Relaxed structures: P63/mmc Zr(0001) on P63/m Si3N4(10-10)

9 cells of Zr(0001) on 4 of Si3N4(10-10), with [1-100] along [0001]; the film is strained by +4.3% and +3.6% in the plane and −2.6% along its normal. The learned potential PET-MAD placed the film on the substrate, for up to three pairs of terminations. DFT then relaxed up to 6 Å on each side of the interface, with the rest of the substrate held and the rest of the film rigid, and the same atoms of each slab alone.

The strained slab of P63/mmc Zr(0001) alone (Zr45), relaxed in r2SCAN+rVV10:
45
Lattice="-5.8054 0 0 -2.9027 -15.1942 0 0 0 23.04" pbc="T T F"
Zr -5.535 -14.21 6.622
Zr -2.633 -12.518 6.622
Zr -5.533 -10.833 6.622
Zr -2.639 -9.145 6.625
Zr -5.532 -7.458 6.619
Zr -2.64 -5.767 6.625
Zr -5.533 -4.077 6.622
Zr -2.637 -2.388 6.625
Zr -5.531 -0.702 6.621
Zr -3.586 -14.207 8.971
Zr -6.489 -12.52 8.971
Zr -3.586 -10.833 8.975
Zr -6.489 -9.144 8.969
Zr -3.586 -7.455 8.976
Zr -6.488 -5.768 8.966
Zr -3.584 -4.077 8.976
Zr -0.683 -2.388 8.969
Zr -3.585 -0.7 8.975
Zr -5.529 -14.203 11.524
Zr -2.626 -12.515 11.524
Zr -5.529 -10.826 11.524
Zr -2.626 -9.138 11.524
Zr -5.529 -7.45 11.524
Zr -2.626 -5.762 11.524
Zr -5.529 -4.074 11.524
Zr -2.626 -2.385 11.524
Zr -5.529 -0.697 11.524
Zr -3.583 -14.209 14.089
Zr -6.485 -12.52 14.089
Zr -3.583 -10.832 14.089
Zr -6.485 -9.144 14.089
Zr -3.583 -7.456 14.089
Zr -6.485 -5.767 14.089
Zr -3.583 -4.079 14.089
Zr -0.68 -2.391 14.089
Zr -3.583 -0.703 14.089
Zr -5.537 -14.213 16.456
Zr -2.634 -12.524 16.456
Zr -5.537 -10.836 16.456
Zr -2.635 -9.148 16.456
Zr -5.537 -7.46 16.456
Zr -2.635 -5.771 16.456
Zr -5.537 -4.083 16.456
Zr -2.635 -2.395 16.456
Zr -5.537 -0.707 16.456
